Relaxed structures from a DFT study of the reaction GeH4(g) + H* → GeH3* + H2(g) (exchange with a surface group; the molecule's Ge atom gives one of its own H atoms to the leaving group, and takes the surface's) at a surface Ge atom next to Si on H-covered Si(001)-2×1

They can include metastable forms and reference structures, such as a clean host or a free molecule. Learned potentials proposed many of the starting structures, and made any amorphous part.

A slab (Ge2H52Si111), relaxed in r2SCAN+rVV10 with the first 64 atoms held:
165
Lattice="15.3748 0 0 0 15.3748 0 0 0 27.5" pbc="T T F"
H 1.922 0.789 6
H 5.766 0.789 6
H 9.609 0.789 6
H 13.453 0.789 6
H 1.922 3.055 6
H 5.766 3.055 6
H 9.609 3.055 6
H 13.453 3.055 6
H 1.922 4.633 6
H 5.766 4.633 6
H 9.609 4.633 6
H 13.453 4.633 6
H 1.922 6.899 6
H 5.766 6.899 6
H 9.609 6.899 6
H 13.453 6.899 6
H 1.922 8.476 6
H 5.766 8.476 6
H 9.609 8.476 6
H 13.453 8.476 6
H 1.922 10.742 6
H 5.766 10.742 6
H 9.609 10.742 6
H 13.453 10.742 6
H 1.922 12.32 6
H 5.766 12.32 6
H 9.609 12.32 6
H 13.453 12.32 6
H 1.922 14.586 6
H 5.766 14.586 6
H 9.609 14.586 6
H 13.453 14.586 6
Si 1.922 1.922 6.968
Si 5.766 1.922 6.968
Si 9.609 1.922 6.968
Si 13.453 1.922 6.968
Si 1.922 5.766 6.968
Si 5.766 5.766 6.968
Si 9.609 5.766 6.968
Si 13.453 5.766 6.968
Si 1.922 9.609 6.968
Si 5.766 9.609 6.968
Si 9.609 9.609 6.968
Si 13.453 9.609 6.968
Si 1.922 13.453 6.968
Si 5.766 13.453 6.968
Si 9.609 13.453 6.968
Si 13.453 13.453 6.968
Si 0 1.922 8.327
Si 3.844 1.922 8.327
Si 7.687 1.922 8.327
Si 11.531 1.922 8.327
Si 0 5.766 8.327
Si 3.844 5.766 8.327
Si 7.687 5.766 8.327
Si 11.531 5.766 8.327
Si 0 9.609 8.327
Si 3.844 9.609 8.327
Si 7.687 9.609 8.327
Si 11.531 9.609 8.327
Si 0 13.453 8.327
Si 3.844 13.453 8.327
Si 7.687 13.453 8.327
Si 11.531 13.453 8.327
Si 3.877 0 9.684
Si 7.654 0 9.684
Si 11.565 0.001 9.682
Si 15.343 0.001 9.683
Si 3.877 3.843 9.683
Si 7.655 3.844 9.684
Si 11.565 3.843 9.683
Si 15.343 3.843 9.683
Si 3.878 7.688 9.686
Si 7.654 7.688 9.686
Si 11.561 7.688 9.686
Si 15.342 7.688 9.684
Si 3.877 11.531 9.684
Si 7.655 11.531 9.686
Si 11.563 11.531 9.684
Si 15.343 11.531 9.683
Si 1.922 0 10.957
Si 9.61 0.001 10.955
Si 1.922 3.843 10.957
Si 9.611 3.843 10.957
Si 1.922 7.688 10.959
Si 9.606 7.689 10.963
Si 1.923 11.53 10.959
Si 9.61 11.529 10.961
Si 5.765 -0.001 11.126
Si 13.453 0.002 11.122
Si 5.765 3.842 11.125
Si 13.454 3.842 11.123
Si 5.766 7.69 11.132
Si 13.452 7.686 11.123
Si 5.765 11.53 11.128
Si 13.454 11.532 11.122
Si 1.922 1.922 12.274
Si 9.61 1.921 12.273
Si 1.921 5.765 12.273
Si 9.61 5.763 12.274
Si 1.923 9.609 12.278
Si 9.604 9.61 12.283
Si 1.921 13.454 12.273
Si 9.611 13.455 12.27
Si 5.765 1.921 12.527
Si 13.453 1.922 12.525
Si 5.763 5.763 12.527
Si 13.453 5.762 12.523
Si 5.763 9.613 12.538
Si 13.453 9.61 12.521
Si 5.764 13.452 12.529
Si 13.453 13.456 12.52
Si 0.109 1.922 13.766
Si 3.734 1.921 13.768
Si 7.797 1.916 13.766
Si 11.423 1.921 13.766
Si 7.795 5.742 13.76
Si 0.107 5.763 13.765
Si 3.732 5.764 13.767
Si 11.426 5.761 13.766
Si 0.104 9.607 13.763
Si 3.732 9.61 13.78
Si 7.792 9.631 13.781
Si 11.427 9.61 13.766
Si 0.106 13.455 13.762
Si 3.732 13.453 13.769
Si 7.799 13.46 13.763
Si 11.426 13.456 13.761
Si 0.716 0 14.985
Si 3.124 0 14.987
Si 8.408 0 14.986
Si 10.816 0 14.986
Si 0.716 3.843 14.987
Si 3.124 3.843 14.987
Si 8.405 3.832 14.987
Si 10.814 3.841 14.987
Si 0.711 7.686 14.984
Si 3.118 7.683 14.989
Ge 8.408 7.679 15.024
Si 10.853 7.685 14.991
Si 0.703 11.532 14.98
Si 3.108 11.535 14.987
Si 10.825 11.535 14.982
Si 8.42 11.55 14.987
H 3.659 -0.001 16.381
H 11.353 -0.001 16.378
H 0.179 3.843 16.38
H 3.659 3.844 16.382
H 7.868 3.837 16.38
H 11.35 3.84 16.38
H 0.173 7.685 16.377
H 3.644 7.67 16.386
H 11.399 7.685 16.38
H 5.773 9.703 16.392
H 0.168 11.533 16.374
H 11.361 11.538 16.376
H 3.616 11.551 16.39
H 7.908 11.575 16.389
H 0.178 15.373 16.378
H 7.871 15.372 16.38
H 7.866 7.653 16.459
Ge 5.854 9.952 17.894
H 5.685 11.437 18.171
H 7.21 9.49 18.404
H 4.748 9.171 18.588

A slab (Ge2H52Si111), relaxed in r2SCAN+rVV10 with the first 64 atoms held:
165
Lattice="15.3748 0 0 0 15.3748 0 0 0 27.5" pbc="T T F"
H 1.922 0.789 6
H 5.766 0.789 6
H 9.609 0.789 6
H 13.453 0.789 6
H 1.922 3.055 6
H 5.766 3.055 6
H 9.609 3.055 6
H 13.453 3.055 6
H 1.922 4.633 6
H 5.766 4.633 6
H 9.609 4.633 6
H 13.453 4.633 6
H 1.922 6.899 6
H 5.766 6.899 6
H 9.609 6.899 6
H 13.453 6.899 6
H 1.922 8.476 6
H 5.766 8.476 6
H 9.609 8.476 6
H 13.453 8.476 6
H 1.922 10.742 6
H 5.766 10.742 6
H 9.609 10.742 6
H 13.453 10.742 6
H 1.922 12.32 6
H 5.766 12.32 6
H 9.609 12.32 6
H 13.453 12.32 6
H 1.922 14.586 6
H 5.766 14.586 6
H 9.609 14.586 6
H 13.453 14.586 6
Si 1.922 1.922 6.968
Si 5.766 1.922 6.968
Si 9.609 1.922 6.968
Si 13.453 1.922 6.968
Si 1.922 5.766 6.968
Si 5.766 5.766 6.968
Si 9.609 5.766 6.968
Si 13.453 5.766 6.968
Si 1.922 9.609 6.968
Si 5.766 9.609 6.968
Si 9.609 9.609 6.968
Si 13.453 9.609 6.968
Si 1.922 13.453 6.968
Si 5.766 13.453 6.968
Si 9.609 13.453 6.968
Si 13.453 13.453 6.968
Si 0 1.922 8.327
Si 3.844 1.922 8.327
Si 7.687 1.922 8.327
Si 11.531 1.922 8.327
Si 0 5.766 8.327
Si 3.844 5.766 8.327
Si 7.687 5.766 8.327
Si 11.531 5.766 8.327
Si 0 9.609 8.327
Si 3.844 9.609 8.327
Si 7.687 9.609 8.327
Si 11.531 9.609 8.327
Si 0 13.453 8.327
Si 3.844 13.453 8.327
Si 7.687 13.453 8.327
Si 11.531 13.453 8.327
Si 3.876 0 9.684
Si 7.654 0 9.683
Si 11.565 0 9.683
Si 15.342 0 9.684
Si 3.877 3.844 9.684
Si 7.656 3.844 9.685
Si 11.564 3.844 9.684
Si 15.342 3.844 9.684
Si 3.877 7.687 9.686
Si 7.655 7.687 9.685
Si 11.562 7.687 9.686
Si 15.341 7.687 9.685
Si 3.876 11.532 9.683
Si 7.655 11.531 9.684
Si 11.565 11.532 9.683
Si 15.343 11.532 9.683
Si 1.922 0 10.958
Si 9.61 -0.001 10.955
Si 1.922 3.844 10.958
Si 9.611 3.846 10.96
Si 1.922 7.687 10.958
Si 9.607 7.685 10.964
Si 1.922 11.531 10.958
Si 9.611 11.532 10.956
Si 5.765 0 11.125
Si 13.454 0 11.124
Si 5.766 3.843 11.125
Si 13.454 3.844 11.125
Si 5.767 7.686 11.129
Si 13.452 7.686 11.127
Si 5.765 11.532 11.124
Si 13.454 11.532 11.123
Si 1.922 1.922 12.274
Si 9.609 1.92 12.269
Si 1.921 5.765 12.274
Si 9.609 5.764 12.285
Si 1.921 9.609 12.274
Si 9.607 9.612 12.273
Si 1.922 13.453 12.274
Si 9.61 13.453 12.272
Si 5.765 1.921 12.526
Si 13.454 1.921 12.525
Si 5.766 5.763 12.531
Si 13.452 5.763 12.529
Si 5.763 9.612 12.527
Si 13.454 9.612 12.524
Si 5.765 13.453 12.526
Si 13.453 13.453 12.526
Si 0.109 1.922 13.767
Si 3.734 1.922 13.767
Si 7.797 1.916 13.762
Si 11.421 1.92 13.761
Si 7.794 5.744 13.774
Si 0.109 5.764 13.768
Si 3.733 5.765 13.769
Si 11.426 5.761 13.778
Si 0.108 9.609 13.767
Si 3.733 9.609 13.768
Si 7.793 9.632 13.761
Si 11.423 9.615 13.762
Si 0.109 13.452 13.767
Si 3.734 13.452 13.767
Si 7.797 13.458 13.765
Si 11.422 13.453 13.766
Si 0.717 0 14.986
Si 3.126 0 14.986
Si 8.406 0 14.985
Si 10.814 0.001 14.984
Si 0.716 3.843 14.988
Si 3.125 3.843 14.988
Si 8.405 3.826 14.993
Si 10.814 3.833 14.991
Si 0.716 7.687 14.987
Si 3.125 7.687 14.987
Ge 8.401 7.694 15.026
Si 10.848 7.695 14.991
Si 0.717 11.531 14.987
Si 3.125 11.531 14.987
Si 8.404 11.543 14.987
Si 10.812 11.533 14.986
H 0.181 -0.001 16.38
H 3.661 0 16.38
H 7.869 0.001 16.378
H 11.352 0.003 16.377
H 0.18 3.842 16.382
H 3.66 3.843 16.382
H 7.86 3.815 16.383
H 11.362 3.809 16.379
H 0.179 7.686 16.381
H 3.66 7.688 16.381
H 11.409 7.719 16.373
H 0.181 11.53 16.38
H 3.66 11.531 16.381
H 7.867 11.539 16.38
H 11.351 11.53 16.379
H 7.844 7.708 16.457
H 9.537 5.672 17.532
H 11.793 5.856 18.546
Ge 10.312 6.12 18.763
H 10.083 7.607 18.983
H 9.826 5.34 19.976

A slab (Ge2H52Si111), relaxed in r2SCAN+rVV10 with the first 64 atoms held:
165
Lattice="15.3748 0 0 0 15.3748 0 0 0 27.5" pbc="T T F"
H 1.922 0.789 6
H 5.766 0.789 6
H 9.609 0.789 6
H 13.453 0.789 6
H 1.922 3.055 6
H 5.766 3.055 6
H 9.609 3.055 6
H 13.453 3.055 6
H 1.922 4.633 6
H 5.766 4.633 6
H 9.609 4.633 6
H 13.453 4.633 6
H 1.922 6.899 6
H 5.766 6.899 6
H 9.609 6.899 6
H 13.453 6.899 6
H 1.922 8.476 6
H 5.766 8.476 6
H 9.609 8.476 6
H 13.453 8.476 6
H 1.922 10.742 6
H 5.766 10.742 6
H 9.609 10.742 6
H 13.453 10.742 6
H 1.922 12.32 6
H 5.766 12.32 6
H 9.609 12.32 6
H 13.453 12.32 6
H 1.922 14.586 6
H 5.766 14.586 6
H 9.609 14.586 6
H 13.453 14.586 6
Si 1.922 1.922 6.968
Si 5.766 1.922 6.968
Si 9.609 1.922 6.968
Si 13.453 1.922 6.968
Si 1.922 5.766 6.968
Si 5.766 5.766 6.968
Si 9.609 5.766 6.968
Si 13.453 5.766 6.968
Si 1.922 9.609 6.968
Si 5.766 9.609 6.968
Si 9.609 9.609 6.968
Si 13.453 9.609 6.968
Si 1.922 13.453 6.968
Si 5.766 13.453 6.968
Si 9.609 13.453 6.968
Si 13.453 13.453 6.968
Si 0 1.922 8.327
Si 3.844 1.922 8.327
Si 7.687 1.922 8.327
Si 11.531 1.922 8.327
Si 0 5.766 8.327
Si 3.844 5.766 8.327
Si 7.687 5.766 8.327
Si 11.531 5.766 8.327
Si 0 9.609 8.327
Si 3.844 9.609 8.327
Si 7.687 9.609 8.327
Si 11.531 9.609 8.327
Si 0 13.453 8.327
Si 3.844 13.453 8.327
Si 7.687 13.453 8.327
Si 11.531 13.453 8.327
Si 3.876 0 9.683
Si 7.654 0 9.683
Si 11.565 0 9.683
Si 15.342 0 9.684
Si 3.877 3.844 9.684
Si 7.656 3.844 9.685
Si 11.564 3.844 9.684
Si 15.342 3.844 9.684
Si 3.877 7.687 9.685
Si 7.655 7.687 9.685
Si 11.562 7.687 9.686
Si 15.341 7.687 9.685
Si 3.876 11.531 9.683
Si 7.655 11.531 9.684
Si 11.565 11.531 9.683
Si 15.343 11.531 9.683
Si 1.922 0 10.958
Si 9.61 -0.001 10.954
Si 1.922 3.844 10.958
Si 9.611 3.846 10.96
Si 1.922 7.687 10.958
Si 9.607 7.685 10.964
Si 1.922 11.531 10.958
Si 9.611 11.532 10.956
Si 5.764 0 11.124
Si 13.454 -0.001 11.125
Si 5.765 3.843 11.125
Si 13.453 3.843 11.125
Si 5.767 7.686 11.129
Si 13.451 7.686 11.127
Si 5.764 11.533 11.124
Si 13.454 11.532 11.124
Si 1.922 1.922 12.274
Si 9.61 1.919 12.269
Si 1.921 5.765 12.274
Si 9.609 5.763 12.285
Si 1.921 9.609 12.274
Si 9.608 9.612 12.273
Si 1.922 13.453 12.274
Si 9.61 13.453 12.272
Si 5.765 1.921 12.526
Si 13.454 1.921 12.525
Si 5.765 5.763 12.531
Si 13.452 5.763 12.529
Si 5.763 9.612 12.525
Si 13.454 9.611 12.524
Si 5.765 13.454 12.526
Si 13.453 13.453 12.526
Si 0.109 1.921 13.767
Si 3.734 1.922 13.767
Si 7.798 1.916 13.761
Si 11.421 1.919 13.761
Si 7.794 5.743 13.775
Si 0.109 5.765 13.767
Si 3.733 5.765 13.768
Si 11.424 5.761 13.779
Si 0.108 9.609 13.767
Si 3.733 9.609 13.768
Si 7.793 9.633 13.76
Si 11.423 9.614 13.763
Si 0.109 13.453 13.767
Si 3.734 13.453 13.767
Si 7.797 13.458 13.764
Si 11.422 13.453 13.766
Si 0.717 0 14.986
Si 3.126 0 14.987
Si 8.406 0.001 14.984
Si 10.814 0 14.984
Si 0.717 3.843 14.987
Si 3.125 3.843 14.988
Si 8.404 3.825 14.993
Si 10.814 3.832 14.992
Si 0.716 7.687 14.987
Si 3.125 7.687 14.987
Ge 8.399 7.694 15.026
Si 10.847 7.694 14.993
Si 0.717 11.531 14.987
Si 3.125 11.531 14.987
Si 8.404 11.542 14.987
Si 10.812 11.533 14.987
H 0.182 -0.001 16.38
H 3.661 0 16.381
H 7.87 0.002 16.378
H 11.35 0.003 16.378
H 0.18 3.843 16.38
H 3.661 3.843 16.381
H 7.858 3.812 16.382
H 11.363 3.809 16.38
H 0.18 7.687 16.38
H 3.66 7.688 16.381
H 11.408 7.714 16.376
H 0.181 11.531 16.38
H 3.661 11.531 16.381
H 7.866 11.538 16.379
H 11.349 11.532 16.38
H 7.837 7.711 16.454
H 9.569 5.671 17.426
H 11.588 5.945 18.84
Ge 10.089 6.186 18.761
H 9.801 7.675 18.865
H 9.389 5.445 19.891

A slab (Ge2H50Si111), relaxed in r2SCAN+rVV10 with the first 64 atoms held:
163
Lattice="15.3748 0 0 0 15.3748 0 0 0 27.5" pbc="T T F"
H 1.922 0.789 6
H 5.766 0.789 6
H 9.609 0.789 6
H 13.453 0.789 6
H 1.922 3.055 6
H 5.766 3.055 6
H 9.609 3.055 6
H 13.453 3.055 6
H 1.922 4.633 6
H 5.766 4.633 6
H 9.609 4.633 6
H 13.453 4.633 6
H 1.922 6.899 6
H 5.766 6.899 6
H 9.609 6.899 6
H 13.453 6.899 6
H 1.922 8.476 6
H 5.766 8.476 6
H 9.609 8.476 6
H 13.453 8.476 6
H 1.922 10.742 6
H 5.766 10.742 6
H 9.609 10.742 6
H 13.453 10.742 6
H 1.922 12.32 6
H 5.766 12.32 6
H 9.609 12.32 6
H 13.453 12.32 6
H 1.922 14.586 6
H 5.766 14.586 6
H 9.609 14.586 6
H 13.453 14.586 6
Si 1.922 1.922 6.968
Si 5.766 1.922 6.968
Si 9.609 1.922 6.968
Si 13.453 1.922 6.968
Si 1.922 5.766 6.968
Si 5.766 5.766 6.968
Si 9.609 5.766 6.968
Si 13.453 5.766 6.968
Si 1.922 9.609 6.968
Si 5.766 9.609 6.968
Si 9.609 9.609 6.968
Si 13.453 9.609 6.968
Si 1.922 13.453 6.968
Si 5.766 13.453 6.968
Si 9.609 13.453 6.968
Si 13.453 13.453 6.968
Si 0 1.922 8.327
Si 3.844 1.922 8.327
Si 7.687 1.922 8.327
Si 11.531 1.922 8.327
Si 0 5.766 8.327
Si 3.844 5.766 8.327
Si 7.687 5.766 8.327
Si 11.531 5.766 8.327
Si 0 9.609 8.327
Si 3.844 9.609 8.327
Si 7.687 9.609 8.327
Si 11.531 9.609 8.327
Si 0 13.453 8.327
Si 3.844 13.453 8.327
Si 7.687 13.453 8.327
Si 11.531 13.453 8.327
Si 3.876 0 9.684
Si 7.654 0 9.684
Si 11.564 0 9.683
Si 15.342 0 9.684
Si 3.876 3.843 9.683
Si 7.655 3.844 9.685
Si 11.565 3.843 9.683
Si 15.343 3.843 9.683
Si 3.877 7.687 9.685
Si 7.654 7.687 9.685
Si 11.562 7.687 9.686
Si 15.341 7.687 9.685
Si 3.876 11.531 9.684
Si 7.655 11.531 9.685
Si 11.565 11.532 9.683
Si 15.343 11.532 9.683
Si 1.922 0 10.958
Si 9.61 0 10.957
Si 1.922 3.844 10.958
Si 9.611 3.843 10.957
Si 1.921 7.687 10.959
Si 9.607 7.687 10.962
Si 1.922 11.531 10.958
Si 9.611 11.531 10.958
Si 5.764 0 11.125
Si 13.453 0 11.126
Si 5.765 3.843 11.125
Si 13.454 3.842 11.123
Si 5.766 7.687 11.128
Si 13.451 7.687 11.126
Si 5.765 11.532 11.125
Si 13.453 11.533 11.123
Si 1.922 1.922 12.274
Si 9.61 1.921 12.273
Si 1.922 5.765 12.275
Si 9.609 5.763 12.275
Si 1.921 9.609 12.274
Si 9.608 9.611 12.276
Si 1.922 13.453 12.274
Si 9.61 13.453 12.273
Si 5.764 1.921 12.526
Si 13.452 1.922 12.528
Si 5.763 5.764 12.528
Si 13.452 5.762 12.525
Si 5.763 9.61 12.529
Si 13.452 9.613 12.524
Si 5.764 13.454 12.527
Si 13.452 13.453 12.528
Si 0.109 1.922 13.767
Si 3.734 1.922 13.768
Si 7.796 1.917 13.764
Si 11.421 1.922 13.768
Si 7.795 5.747 13.761
Si 0.107 5.764 13.765
Si 3.733 5.766 13.77
Si 11.424 5.761 13.767
Si 0.107 9.611 13.765
Si 3.732 9.609 13.77
Si 7.794 9.628 13.763
Si 11.424 9.614 13.768
Si 0.109 13.453 13.768
Si 3.734 13.453 13.768
Si 7.796 13.458 13.764
Si 11.421 13.453 13.768
Si 0.717 0 14.987
Si 3.125 0 14.987
Si 8.405 0 14.986
Si 10.813 0 14.987
Si 0.716 3.844 14.987
Si 3.125 3.843 14.988
Si 8.401 3.833 14.987
Si 10.81 3.841 14.99
Si 0.71 7.687 14.983
Si 3.117 7.688 14.987
Ge 8.398 7.687 15.035
Si 10.846 7.687 14.987
Si 0.716 11.531 14.987
Si 3.125 11.531 14.989
Si 8.401 11.542 14.987
Si 10.81 11.534 14.99
H 0.181 0 16.381
H 3.66 0.001 16.381
H 7.867 -0.001 16.379
H 11.348 0 16.381
H 0.18 3.844 16.38
H 3.66 3.843 16.382
H 7.862 3.832 16.379
H 11.345 3.842 16.384
H 0.175 7.687 16.377
H 3.637 7.688 16.386
H 11.386 7.687 16.379
H 0.18 11.53 16.381
H 3.661 11.531 16.382
H 7.862 11.544 16.38
H 11.346 11.534 16.384
H 6.039 7.623 17.299
Ge 7.565 7.666 17.3
H 8.095 6.439 18.036
H 8.023 8.92 18.039
